Relaxed surfaces of Mn2CrSbO6 (R3)

Miller indices refer to the conventional cell with roughly a = 5.2 Å, c = 14.2 Å. A slab's termination, or an adsorbate's site, needn't be the most stable one. Unless it was free, the lattice is the bulk crystal's, which may come from another functional.

A (0001) slab (4 Cr, 8 Mn, 24 O and 4 Sb atoms), relaxed in r2SCAN with the first 20 atoms held:
40
Lattice="5.1998 0 0 -2.5999 4.5032 0 0 0 32.6056" pbc="T T F"
Mn 0 3.002 11.943
O 3.622 0.108 12.787
O 0.882 1.313 12.787
O 3.296 3.083 12.787
Sb 2.6 1.501 13.76
Cr 0 0 14.036
O 1.718 0.189 15.013
O 4.177 1.394 15.013
O 1.904 2.921 15.013
Mn 0 3.002 15.86
Mn 2.6 1.501 16.745
O 0.696 1.582 17.589
O -1.578 3.11 17.589
O 0.882 4.315 17.589
Sb 0 0 18.563
Cr 0 3.002 18.839
O -0.696 1.42 19.816
O 1.718 3.191 19.816
O -1.023 4.396 19.816
Mn 2.6 1.501 20.663
Mn 0 0 7.567
O 3.284 0.035 7.962
O 0.988 1.642 7.962
O 3.528 2.827 7.962
Sb 0 3.002 8.98
Cr 2.6 1.501 9.127
O -0.892 1.667 10.183
O 1.603 2.897 10.183
O -0.71 4.443 10.183
Mn 0 0 11.086
Mn 0 0 21.553
O 3.304 0.055 22.401
O 0.995 1.614 22.401
O 3.5 2.834 22.401
Sb 0 3.002 23.455
Cr 2.6 1.501 23.595
O -0.931 1.664 24.599
O 1.624 2.865 24.599
O -0.693 4.477 24.599
Mn 0 0 25.021
